Relaxed point defects in SrIBr (Pnma)

Each is one defect in a periodic cell, named by the atoms that it adds and removes. Nearby atoms may have rearranged, and its site needn't be the most stable one. Unless it was free, the lattice is the bulk crystal's, which may come from another functional.

I in place of one Sr atom (Br16I17Sr15, charge -3), loosely relaxed in r2SCAN+rVV10:
48
Lattice="-8.4312 -9.6408 0 8.4312 -9.6408 0 -8.4312 0 9.7546" pbc="T T T"
Br -1.12 -13.389 0.547
Br -1.201 -18.07 0.631
Br -1.115 -3.48 0.551
Br -1.314 -8.433 0.705
Sr 1.889 -13.387 1.263
Sr 1.873 -8.44 1.286
Sr 1.892 -3.503 1.277
I -6.063 -8.435 1.46
I -3.778 -11.314 1.567
I -3.78 -5.584 1.571
I -4.001 -15.642 1.653
I 4.424 -10.881 1.659
Sr -3.368 -8.442 3.132
I 0.273 -10.913 3.198
I 0.275 -5.962 3.209
I 0.152 -15.572 3.345
I -8.274 -10.935 3.34
Sr -2.197 -18.077 3.573
Sr -2.239 -13.271 3.65
Sr -2.242 -3.603 3.661
Br 3.026 -8.44 4.173
Br -5.429 -13.231 4.308
Br -5.428 -3.641 4.307
Br -5.769 -8.439 4.88
Br -2.992 -10.705 5.418
Br -3.001 -6.168 5.413
Br -3.028 -15.634 5.474
Br -11.465 -10.868 5.478
Sr -6.108 -15.708 6.083
Sr -6.12 -1.167 6.078
Sr -6.152 -10.968 6.25
Sr -6.17 -5.903 6.24
I -0.157 -8.444 6.435
I -8.735 -13.267 6.504
I -8.745 -3.612 6.498
I -8.83 -8.438 6.647
I -12.769 -8.427 7.934
I -4.356 -13.137 8.076
I -4.34 -3.744 8.075
I -4.415 -8.439 8.299
Sr -10.217 -15.776 8.466
Sr -10.391 -10.857 8.504
Sr -1.773 -10.733 8.478
Sr -10.384 -6.007 8.506
Br -7.128 -15.552 8.921
Br -7.108 -1.336 8.925
Br -7.257 -10.866 9.166
Br -7.251 -6.014 9.164

I in place of one Sr atom (Br16I17Sr15, charge +2, atomic moments summing to 0.7 μB), relaxed in r2SCAN+rVV10:
48
Lattice="-8.4312 -9.6408 0 8.4312 -9.6408 0 -8.4312 0 9.7546" pbc="T T T"
Br -1.087 -18.099 0.6
Br -1.427 -13.065 0.699
Br -1.277 -8.43 0.685
Br -1.388 -3.814 0.712
I -6.462 -8.456 0.899
Sr 1.795 -13.173 1.257
Sr 1.928 -8.456 1.264
Sr 1.838 -3.751 1.268
I -4.32 -10.511 1.511
I -4.374 -6.361 1.481
I -3.934 -15.743 1.635
I 4.498 -10.818 1.633
I 0.232 -15.643 3.219
I -8.157 -10.886 3.263
I 0.225 -10.852 3.259
I 0.231 -6.042 3.272
Sr -2.251 -18.088 3.619
Sr -2.193 -13.374 3.745
Sr -2.221 -3.522 3.717
Sr -2.259 -8.433 3.786
Br -5.325 -13.231 4.133
Br -5.358 -3.67 4.136
Br 3.026 -8.456 4.227
Br -5.371 -8.423 4.381
Br -2.976 -15.724 5.535
Br -2.946 -10.917 5.479
Br -11.408 -10.83 5.527
Br -2.938 -5.949 5.504
Sr -6.126 -15.64 6.008
Sr -6.142 -1.256 6.019
Sr -6.025 -10.844 6.133
Sr -6.073 -6.016 6.118
I -8.548 -13.227 6.537
I -8.614 -8.446 6.489
I -0.184 -8.461 6.557
I -8.615 -3.642 6.584
I -12.885 -8.44 7.892
I -4.471 -13.322 8.135
I -4.354 -8.447 8.141
I -4.479 -3.546 8.132
Sr -10.26 -10.768 8.438
Sr -10.252 -6.095 8.439
Sr -10.453 -15.617 8.538
Sr -1.984 -10.925 8.52
Br -7.365 -15.549 9.067
Br -7.184 -10.809 9.126
Br -7.173 -6.098 9.12
Br -7.316 -1.326 9.147

I in place of one Sr atom (Br16I17Sr15, charge -2, atomic moments summing to 0.7 μB), loosely relaxed in r2SCAN+rVV10:
48
Lattice="-8.4312 -9.6408 0 8.4312 -9.6408 0 -8.4312 0 9.7546" pbc="T T T"
Br -1.402 -18.085 0.581
Br -1.17 -13.327 0.591
Br -1.217 -8.434 0.626
Br -1.142 -3.526 0.599
Sr 1.916 -13.452 1.242
Sr 1.904 -8.451 1.227
Sr 1.925 -3.459 1.222
I -6.35 -8.364 1.407
I -4.055 -15.618 1.634
I 4.382 -10.921 1.63
I -3.82 -11.019 1.677
I -3.748 -5.806 1.701
I 0.222 -10.862 3.224
I 0.242 -6.022 3.226
I 0.093 -15.532 3.333
I -8.285 -10.928 3.312
Sr -2.228 -18.074 3.571
Sr -2.312 -13.258 3.64
Sr -2.421 -8.431 3.572
Sr -2.263 -3.588 3.653
Br 3.02 -8.453 4.185
Br -5.463 -13.254 4.278
Br -5.456 -3.63 4.286
Br -5.439 -8.446 4.414
Br -3.031 -15.679 5.484
Br -11.446 -10.837 5.495
Br -3.007 -10.837 5.537
Br -2.999 -6.032 5.534
Sr -6.112 -15.706 6.097
Sr -6.163 -10.87 6.146
Sr -6.175 -6.014 6.136
Sr -6.129 -1.193 6.097
I -0.237 -8.445 6.433
I -8.696 -13.254 6.52
I -8.674 -8.44 6.535
I -8.728 -3.643 6.511
I -12.768 -8.429 8.035
I -4.43 -13.258 8.111
I -4.515 -8.441 8.137
I -4.411 -3.632 8.101
Sr -10.324 -15.702 8.511
Sr -10.372 -10.861 8.53
Sr -1.852 -10.821 8.503
Sr -10.366 -5.998 8.526
Br -7.206 -1.281 8.93
Br -7.238 -15.653 8.95
Br -7.231 -10.906 9.148
Br -7.231 -5.983 9.139

Sr in place of one Br atom (Br15I16Sr17, charge +1), loosely relaxed in r2SCAN+rVV10:
48
Lattice="-8.4312 -9.6408 0 8.4312 -9.6408 0 -8.4312 0 9.7546" pbc="T T T"
Sr -6.779 -8.437 0.082
Br -1.301 -18.077 0.609
Br -1.316 -13.138 0.727
Br -1.224 -8.435 0.68
Br -1.306 -3.719 0.731
Sr 1.916 -8.442 1.289
Sr 1.886 -13.238 1.37
Sr 1.886 -3.634 1.376
I -4.018 -15.619 1.708
I 4.413 -10.901 1.711
I -4.179 -10.612 1.715
I -4.183 -6.262 1.699
I 0.128 -15.63 3.196
I -8.298 -10.879 3.207
I 0.232 -10.854 3.335
I 0.233 -6.012 3.332
Sr -6.175 -8.436 3.431
Sr -2.389 -18.073 3.629
Sr -2.348 -13.209 3.711
Sr -2.143 -8.429 3.735
Sr -2.349 -3.667 3.713
Br 2.959 -8.435 4.241
Br -5.439 -13.12 4.318
Br -5.446 -3.762 4.316
Br -3.014 -15.653 5.49
Br -11.447 -10.86 5.479
Br -2.95 -10.766 5.587
Br -2.961 -6.106 5.582
Sr -6.11 -15.581 6.05
Sr -6.108 -1.293 6.042
Sr -6.005 -10.812 6.419
Sr -6.039 -6.056 6.428
I -8.689 -13.141 6.483
I -8.624 -8.436 6.506
I -8.69 -3.731 6.493
I -0.087 -8.44 6.666
I -12.742 -8.439 7.925
I -4.393 -13.297 8.199
I -4.391 -3.565 8.186
I -4.427 -8.432 8.279
Sr -10.286 -10.821 8.48
Sr -10.298 -6.044 8.499
Sr -10.418 -15.564 8.58
Sr -1.978 -10.941 8.586
Br -7.309 -15.339 9.004
Br -7.3 -1.538 8.999
Br -7.223 -10.873 9.243
Br -7.227 -6.003 9.253

Sr in place of one Br atom (Br15I16Sr17, charge +3), relaxed in r2SCAN+rVV10:
48
Lattice="-8.4312 -9.6408 0 8.4312 -9.6408 0 -8.4312 0 9.7546" pbc="T T T"
Sr -6.715 -8.439 0.539
Br -1.135 -8.438 0.497
Br -1.317 -18.081 0.611
Br -1.305 -13.286 0.782
Br -1.301 -3.564 0.778
Sr 1.967 -8.441 1.2
Sr 1.889 -13.319 1.337
Sr 1.881 -3.551 1.336
I -4.04 -15.644 1.67
I 4.384 -10.881 1.66
I -4.125 -10.53 1.741
I -4.121 -6.325 1.72
I -7.867 -10.587 3.24
I -7.88 -6.278 3.229
I 0.237 -10.925 3.272
I 0.238 -5.949 3.263
Sr -1.767 -8.438 3.508
Sr -2.327 -18.073 3.588
Sr -2.44 -13.198 3.685
Sr -2.438 -3.675 3.677
Sr -5.501 -8.427 4.162
Br 2.971 -8.44 4.189
Br -5.456 -13.306 4.32
Br -5.454 -3.578 4.326
Br -3.414 -6.393 5.347
Br -3.413 -10.482 5.366
Br -2.878 -15.739 5.495
Br -11.308 -10.774 5.486
Sr -6.098 -15.76 6.077
Sr -6.102 -1.121 6.076
I -8.194 -8.431 6.419
I -8.902 -13.408 6.462
I -0.463 -13.122 6.469
Sr -6.319 -11.324 6.475
Sr -6.318 -5.552 6.49
I -0.275 -8.436 6.566
I -12.821 -8.441 7.988
I -4.398 -13.346 8.182
I -4.583 -8.423 8.153
I -4.397 -3.516 8.184
Sr -10.346 -10.907 8.542
Sr -10.473 -15.669 8.578
Sr -2.051 -10.83 8.557
Sr -10.357 -5.959 8.561
Br -7.306 -15.488 9.001
Br -7.308 -1.387 8.995
Br -7.303 -10.987 9.252
Br -7.305 -5.888 9.264

Sr in place of one Br atom (Br15I16Sr17, charge -1, atomic moments summing to 0.6 μB), loosely relaxed in r2SCAN+rVV10:
48
Lattice="-8.4312 -9.6408 0 8.4312 -9.6408 0 -8.4312 0 9.7546" pbc="T T T"
Sr -6.739 -8.483 0.113
Br -1.301 -18.084 0.563
Br -1.269 -13.141 0.674
Br -1.194 -8.43 0.662
Br -1.265 -3.731 0.689
Sr 1.917 -8.451 1.317
Sr 1.908 -13.28 1.389
Sr 1.921 -3.604 1.419
I -3.996 -15.631 1.681
I 4.42 -10.907 1.69
I -4.112 -10.69 1.708
I -4.105 -6.179 1.73
I 0.079 -15.584 3.151
I -8.338 -10.9 3.154
I 0.258 -10.872 3.306
I 0.258 -6.003 3.317
Sr -2.273 -18.088 3.583
Sr -2.318 -13.189 3.645
Sr -6.152 -8.397 3.6
Sr -2.223 -8.44 3.699
Sr -2.286 -3.672 3.662
Br 3.016 -8.444 4.234
Br -5.4 -13.167 4.323
Br -5.41 -3.72 4.312
Br -2.992 -15.658 5.468
Br -11.424 -10.866 5.472
Br -2.855 -10.823 5.631
Br -2.896 -6.05 5.606
Sr -6.092 -1.285 6.039
Sr -6.085 -15.596 6.06
Sr -5.898 -10.816 6.378
I -8.633 -13.135 6.493
I -8.581 -8.44 6.511
Sr -5.992 -5.965 6.455
I -8.673 -3.754 6.479
I -0.077 -8.444 6.61
I -12.696 -8.44 7.918
I -4.368 -13.344 8.186
I -4.336 -3.544 8.193
I -4.405 -8.419 8.26
Sr -10.262 -10.804 8.481
Sr -10.277 -6.06 8.474
Sr -10.374 -15.565 8.554
Sr -1.953 -10.963 8.584
Br -7.266 -15.366 8.992
Br -7.259 -1.578 8.966
Br -7.182 -10.88 9.239
Br -7.194 -5.999 9.283

Sr in place of one Br atom (Br15I16Sr17, charge +2, atomic moments summing to 0.3 μB), loosely relaxed in r2SCAN+rVV10:
48
Lattice="-8.4312 -9.6408 0 8.4312 -9.6408 0 -8.4312 0 9.7546" pbc="T T T"
Sr -6.71 -8.443 0.498
Br -1.322 -18.086 0.608
Br -1.143 -8.435 0.589
Br -1.291 -13.275 0.765
Br -1.279 -3.565 0.774
Sr 1.979 -8.44 1.238
Sr 1.904 -13.319 1.339
Sr 1.902 -3.546 1.353
I -4.075 -6.229 1.623
I -4.018 -15.622 1.707
I 4.397 -10.904 1.694
I -4.066 -10.62 1.661
I -7.989 -10.6 3.241
I -8.018 -6.237 3.217
I 0.272 -10.946 3.291
I 0.259 -5.938 3.286
Sr -2.325 -18.072 3.65
Sr -1.759 -8.453 3.577
Sr -2.439 -13.16 3.688
Sr -2.451 -3.733 3.68
Sr -5.576 -8.399 3.856
Br 2.967 -8.439 4.219
Br -5.474 -13.184 4.342
Br -5.475 -3.709 4.346
Br -3.317 -6.429 5.333
Br -3.304 -10.468 5.369
Br -2.967 -15.665 5.477
Br -11.39 -10.852 5.459
Sr -6.1 -15.675 6.065
Sr -6.09 -1.207 6.064
I -8.843 -13.32 6.454
I -0.406 -13.204 6.472
Sr -6.248 -11.012 6.464
Sr -6.257 -5.86 6.49
I -8.611 -8.432 6.581
I -0.212 -8.436 6.592
I -12.819 -8.445 7.971
I -4.406 -13.277 8.156
I -4.395 -3.584 8.155
I -4.548 -8.424 8.255
Sr -10.332 -10.871 8.517
Sr -2.029 -10.849 8.543
Sr -10.345 -5.986 8.539
Sr -10.454 -15.654 8.569
Br -7.297 -15.467 8.998
Br -7.282 -1.416 8.994
Br -7.286 -10.96 9.27
Br -7.288 -5.908 9.291

Sr in place of one I atom (Br16I15Sr17, charge +1), relaxed in r2SCAN+rVV10:
48
Lattice="-8.4312 -9.6408 0 8.4312 -9.6408 0 -8.4312 0 9.7546" pbc="T T T"
Br -1.169 -13.127 0.647
Br -1.26 -8.422 0.644
Br -1.167 -3.759 0.645
Br -1.092 -18.067 0.702
Sr 1.967 -13.154 1.145
Sr 1.969 -3.735 1.168
Sr -6.478 -8.435 1.26
I -3.998 -15.794 1.546
I 4.441 -10.724 1.524
Sr 1.721 -8.426 1.534
I -3.992 -10.847 1.693
I -4.008 -6.026 1.684
I 0.191 -15.566 3.18
I -8.254 -10.95 3.165
I 0.173 -10.807 3.318
I 0.189 -6.041 3.331
Sr -2.291 -18.078 3.621
Sr -2.351 -8.435 3.617
Sr -2.348 -3.671 3.649
Sr -2.302 -13.205 3.655
Br -5.412 -13.363 4.174
Br -5.44 -3.489 4.154
Br -5.531 -8.435 4.305
Br 3.032 -8.445 4.314
Br -2.973 -15.649 5.484
Br -11.412 -10.867 5.486
Br -3.107 -6.159 5.633
Br -3.128 -10.689 5.657
Sr -6.412 -11.058 5.884
Sr -6.33 -5.814 5.9
Sr -6.08 -15.695 6.176
Sr -6.082 -1.172 6.182
I -8.706 -8.438 6.443
I -8.715 -13.333 6.533
I -8.702 -3.55 6.538
I -0.199 -8.436 6.581
Sr -4.497 -8.487 7.66
I -4.418 -13.243 8.094
I -12.842 -8.425 8.147
I -4.415 -3.617 8.094
Sr -10.347 -10.801 8.488
Sr -10.336 -6.063 8.47
Sr -10.168 -15.605 8.643
Sr -1.703 -10.912 8.659
Br -7.08 -10.629 9.038
Br -7.072 -6.246 9.032
Br -7.125 -15.639 9.163
Br -7.106 -1.249 9.176

Sr in place of one I atom (Br16I15Sr17, charge +3), relaxed in r2SCAN+rVV10:
48
Lattice="-8.4312 -9.6408 0 8.4312 -9.6408 0 -8.4312 0 9.7546" pbc="T T T"
Br 6.903 -8.434 0.204
Br -0.97 -12.888 0.591
Br -1.32 -8.422 0.627
Br -0.955 -3.994 0.586
Sr 2.084 -13.256 1.145
Sr 2.102 -3.612 1.141
Sr -6.371 -8.44 1.185
I -3.956 -15.721 1.485
I 4.475 -10.821 1.481
Sr 1.437 -8.414 1.656
I -3.932 -10.831 1.801
I -3.938 -6.046 1.791
I 0.123 -15.708 2.968
I -8.3 -10.814 2.973
I 0.079 -10.833 3.418
I 0.063 -6.024 3.445
Sr -2.326 -18.08 3.538
Sr -2.276 -13.326 3.509
Sr -2.288 -3.544 3.506
Sr -2.401 -8.439 3.913
Br -5.395 -13.301 4.177
Br -5.567 -8.434 4.229
Br 3.032 -8.44 4.197
Br -5.404 -3.565 4.18
Br -2.999 -15.688 5.371
Br -11.431 -10.825 5.375
Sr -6.448 -10.952 5.779
Sr -6.435 -5.916 5.782
Sr -6.088 -15.712 6.105
Sr -6.09 -1.163 6.11
Br -3.442 -10.316 6.361
I -8.735 -8.434 6.351
Br -3.432 -6.552 6.361
I -8.725 -3.654 6.446
I -8.721 -13.23 6.456
I -0.124 -8.445 6.53
I -4.361 -13.416 8.116
I -12.858 -8.433 8.065
I -4.353 -3.447 8.118
Sr -10.384 -10.709 8.386
Sr -10.394 -6.153 8.377
Sr -10.026 -15.267 8.649
Sr -4.378 -8.439 8.637
Sr -1.606 -11.252 8.651
Br -6.809 -10.425 8.92
Br -6.798 -6.446 8.903
Br -7.095 -15.672 9.12
Br -7.099 -1.206 9.123

Sr in place of one I atom (Br16I15Sr17, charge -1, atomic moments summing to 0.6 μB), relaxed in r2SCAN+rVV10:
48
Lattice="-8.4312 -9.6408 0 8.4312 -9.6408 0 -8.4312 0 9.7546" pbc="T T T"
Br -1.409 -18.077 0.419
Br -1.178 -13.206 0.547
Br -1.186 -3.652 0.551
Br -1.413 -8.425 0.66
Sr 1.926 -13.227 1.196
Sr -6.544 -8.445 1.187
Sr 1.925 -3.644 1.213
I -4.02 -10.896 1.585
I -4.028 -5.989 1.583
I -3.992 -15.628 1.667
I 4.415 -10.876 1.67
Sr 1.384 -8.445 1.815
I 0.21 -15.731 3.141
I -8.232 -10.786 3.137
I 0.18 -11.059 3.308
I 0.187 -5.803 3.31
Sr -2.31 -13.342 3.531
Sr -2.351 -3.546 3.522
Sr -2.307 -18.071 3.563
Sr -2.326 -8.451 3.672
Br -5.414 -8.436 4.116
Br -5.441 -13.202 4.232
Br -5.444 -3.669 4.228
Br 3.023 -8.436 4.352
Br -2.929 -10.945 5.37
Br -2.907 -5.936 5.371
Br -2.983 -15.674 5.48
Br -11.412 -10.836 5.469
Sr -6.083 -15.609 6.131
Sr -6.077 -1.262 6.138
Sr -5.958 -10.72 6.185
Sr -5.933 -6.146 6.178
I -0.198 -8.442 6.427
I -8.562 -13.094 6.5
I -8.698 -8.434 6.468
I -8.564 -3.785 6.502
I -4.441 -13.322 8.087
I -12.881 -8.434 8.101
I -4.423 -3.547 8.084
Sr -10.26 -15.509 8.274
Sr -1.852 -11 8.277
Sr -10.317 -10.797 8.461
Sr -10.309 -6.062 8.462
Br -7.217 -15.686 9.081
Sr -4.567 -8.422 9.088
Br -7.219 -1.204 9.081
Br -7.129 -10.64 9.205
Br -7.102 -6.229 9.209

Sr in place of one I atom (Br16I15Sr17, charge -3), loosely relaxed in r2SCAN+rVV10:
48
Lattice="-8.4312 -9.6408 0 8.4312 -9.6408 0 -8.4312 0 9.7546" pbc="T T T"
Br -1.387 -18.071 0.43
Br -1.195 -13.266 0.504
Br -1.187 -3.61 0.5
Br -1.384 -8.427 0.597
Sr 1.913 -13.207 1.227
Sr -6.512 -8.447 1.211
Sr 1.924 -3.637 1.244
I -4.025 -5.994 1.548
I -4.013 -10.892 1.564
I -4.029 -15.612 1.71
I 4.38 -10.851 1.658
Sr 1.401 -8.475 1.815
I 0.214 -15.729 3.128
I -8.227 -10.785 3.124
I 0.166 -11.068 3.28
I 0.203 -5.798 3.264
Sr -2.339 -3.531 3.443
Sr -2.302 -18.076 3.539
Sr -2.28 -13.334 3.492
Sr -2.216 -8.463 3.611
Br -5.388 -8.451 4.141
Br -5.42 -13.202 4.223
Br -5.44 -3.662 4.21
Br 3.03 -8.44 4.358
Br -2.926 -10.94 5.322
Br -2.882 -5.919 5.274
Br -11.399 -10.853 5.431
Br -2.972 -15.66 5.451
Sr -6.07 -15.591 6.158
Sr -5.959 -10.753 6.224
Sr -5.904 -6.145 6.187
Sr -6.055 -1.282 6.167
I -0.134 -8.447 6.407
I -8.533 -13.095 6.479
I -8.667 -8.428 6.458
I -8.549 -3.786 6.491
Sr -10.21 -15.559 8.114
I -4.404 -13.291 8.085
I -12.86 -8.432 8.071
I -4.391 -3.59 8.062
Sr -1.848 -10.945 8.185
Sr -10.336 -10.83 8.401
Sr -10.342 -6.049 8.418
Br -7.194 -15.681 9.088
Br -7.202 -1.215 9.076
Br -7.145 -10.648 9.198
Sr -4.538 -8.339 9.161
Br -7.102 -6.225 9.191

Sr in place of one I atom (Br16I15Sr17, charge +2, atomic moments summing to 0.3 μB), loosely relaxed in r2SCAN+rVV10:
48
Lattice="-8.4312 -9.6408 0 8.4312 -9.6408 0 -8.4312 0 9.7546" pbc="T T T"
Br 6.93 -8.436 0.248
Br -0.97 -12.903 0.59
Br -1.33 -8.421 0.612
Br -0.96 -3.976 0.573
Sr 2.085 -13.228 1.136
Sr 2.103 -3.642 1.146
Sr -6.386 -8.444 1.186
I -3.914 -15.588 1.505
I 4.532 -10.949 1.493
Sr 1.501 -8.415 1.597
I -3.938 -10.823 1.771
I -3.949 -6.049 1.78
I 0.138 -15.713 2.987
I -8.291 -10.813 2.993
I 0.07 -10.848 3.41
I 0.07 -5.987 3.426
Sr -2.37 -18.078 3.481
Sr -2.281 -13.322 3.491
Sr -2.3 -3.551 3.492
Sr -2.369 -8.431 3.898
Br -5.393 -13.278 4.199
Br -5.562 -8.44 4.217
Br 3.027 -8.442 4.204
Br -5.415 -3.588 4.191
Br -2.993 -15.693 5.368
Br -11.422 -10.819 5.371
Sr -6.434 -10.948 5.831
Sr -6.424 -5.934 5.824
Sr -6.083 -15.708 6.092
Sr -6.082 -1.168 6.097
I -8.731 -8.441 6.339
I -8.737 -13.245 6.442
Br -3.452 -10.291 6.375
Br -3.442 -6.574 6.37
I -8.736 -3.643 6.427
I -0.113 -8.433 6.537
I -4.351 -13.437 8.097
I -12.856 -8.435 8.067
I -4.337 -3.432 8.105
Sr -10.355 -10.714 8.388
Sr -10.362 -6.153 8.375
Sr -10.052 -15.286 8.649
Sr -1.629 -11.236 8.642
Sr -4.433 -8.433 8.784
Br -6.867 -10.518 8.902
Br -6.852 -6.353 8.881
Br -7.107 -15.667 9.124
Br -7.109 -1.214 9.123

One Br vacancy (Br31I32Sr32, charge -1), relaxed in r2SCAN+rVV10:
95
Lattice="8.4312 -9.6408 9.7546 -8.4312 -9.6408 9.7546 8.4312 -9.6408 -9.7546" pbc="T T T"
I 8.64 -10.839 -6.508
Sr 6.089 -8.439 -6.128
Br 11.416 -13.253 -5.517
Br 5.4 -10.849 -4.252
Sr 10.732 -15.637 -3.624
I 8.187 -13.254 -3.249
I 3.974 -13.252 -1.638
I 3.971 -8.437 -1.643
Sr 6.544 -10.841 -1.273
Sr 6.51 -15.664 -1.238
Br 1.212 -15.696 -0.594
Br 9.631 -15.672 -0.63
Br 1.205 -10.852 -0.631
Br 1.206 -6.022 -0.634
Br 7.204 -13.234 0.622
Br 7.204 -8.438 0.624
Br 7.151 -18.076 0.655
Br 15.632 -18.078 0.658
Sr 1.894 -13.268 1.243
Sr 10.328 -13.239 1.219
Sr 1.904 -8.437 1.242
Sr 1.897 -3.607 1.24
Sr 10.27 -18.077 1.27
Sr 1.953 -18.078 1.475
I 4.414 -20.528 1.645
I 4.411 -15.626 1.648
I 4.432 -10.839 1.63
I 4.435 -6.036 1.628
I 12.846 -20.488 1.651
I 12.844 -15.667 1.65
I 8.63 -20.512 3.233
I 0.207 -15.681 3.249
I 8.631 -15.641 3.235
I 0.217 -10.844 3.25
I 8.644 -10.838 3.234
I 0.218 -6.029 3.25
Sr 6.112 -13.252 3.628
Sr -2.318 -8.437 3.641
Sr 6.112 -8.436 3.632
Sr 5.814 -18.08 3.667
Sr -2.321 -13.253 3.656
Sr -2.319 -3.622 3.655
Br 11.41 -22.918 4.245
Br 11.391 -18.078 4.244
Br 2.981 -13.264 4.241
Br 11.41 -13.237 4.247
Br 2.983 -8.435 4.257
Br 5.447 -20.52 5.514
Br -3.031 -15.668 5.502
Br 5.446 -15.639 5.515
Br -3.013 -10.833 5.518
Br 5.429 -10.842 5.512
Br -3.013 -6.039 5.517
Sr 2.37 -20.239 5.889
Sr 2.369 -15.925 5.885
Sr 10.699 -20.492 6.104
Sr 10.699 -15.663 6.104
Sr 2.3 -10.875 6.131
Sr 10.727 -25.319 6.153
I 8.209 -22.918 6.529
I -0.28 -18.081 6.49
I 8.186 -18.076 6.512
I -0.244 -13.262 6.508
I 8.204 -13.238 6.528
I -0.228 -8.436 6.516
I 4 -22.915 8.123
I 4.041 -18.082 8.124
I -4.456 -13.264 8.113
I 4 -13.236 8.125
I -4.446 -8.436 8.146
I 3.977 -8.435 8.129
Sr 6.514 -25.312 8.539
Sr 6.503 -20.493 8.518
Sr -1.884 -15.674 8.479
Sr 6.501 -15.663 8.517
Sr -1.921 -10.849 8.516
Sr 6.515 -10.842 8.539
Br 1.243 -20.466 9.068
Br 1.245 -15.693 9.065
Br 1.199 -10.84 9.125
Br -7.216 -10.819 9.161
Br 7.202 -22.899 10.409
Br 7.213 -18.077 10.402
Br -1.224 -13.28 10.374
Br 7.203 -13.258 10.407
Sr 1.902 -18.079 10.964
Sr 1.899 -13.276 10.97
I 4.435 -20.485 11.398
I 4.435 -15.671 11.397
I 0.214 -15.676 12.987
Sr -2.315 -13.263 13.379
Br 2.978 -18.076 13.998
Br -3.001 -15.67 15.267
Sr 2.296 -20.473 15.907
I -0.235 -18.077 16.277
